Relaxed crystal structures

Co3NiGe4 (Pm), relaxed in r2SCAN:
{"group": "Pm", "cell": {"a": 5.47, "b": 3.152, "c": 6.065, "beta": 89.97}, "sites": [["Ni", "1a", 0.003, 0, 0.197], ["Co", "1a", 0.5041, 0, 0.303], ["Co", "1b", 0.9977, 0.5, 0.804], ["Co", "1b", 0.4997, 0.5, 0.6951], ["Ge", "1a", 0.1974, 0, 0.5708], ["Ge", "1a", 0.6927, 0, 0.9319], ["Ge", "1b", 0.8082, 0.5, 0.4328], ["Ge", "1b", 0.309, 0.5, 0.0673]]}

CoRhGe2 (Pmc21), relaxed in r2SCAN:
{"group": "Pmc2_1", "cell": {"a": 3.159, "b": 6.343, "c": 5.603}, "sites": [["Co", "2a", 0, 0.0449, 0], ["Rh", "2b", 0.5, 0.4452, 0.0042], ["Ge", "2a", 0, 0.3009, 0.3118], ["Ge", "2b", 0.5, 0.1759, 0.6971]]}

CoRhGe2 (C2/m), relaxed in r2SCAN:
{"group": "C2/m", "cell": {"a": 12.168, "b": 3.76, "c": 5.038, "beta": 96.99}, "sites": [["Co", "2a", 0, 0, 0], ["Co", "2c", 0, 0, 0.5], ["Rh", "4i", 0.1923, 0, 0.3099], ["Ge", "4i", 0.4438, 0, 0.7334], ["Ge", "4i", 0.1765, 0, 0.8053]]}

CoRhGe2 (P21/c), relaxed in r2SCAN:
{"group": "P2_1/c", "cell": {"a": 6.352, "b": 6.331, "c": 5.63, "beta": 90.05}, "sites": [["Co", "4e", 0.119, 0.2004, 0.0022], ["Rh", "4e", 0.3684, 0.6989, 0.4998], ["Ge", "4e", 0.118, 0.5569, 0.1942], ["Ge", "4e", 0.3682, 0.0698, 0.3083]]}
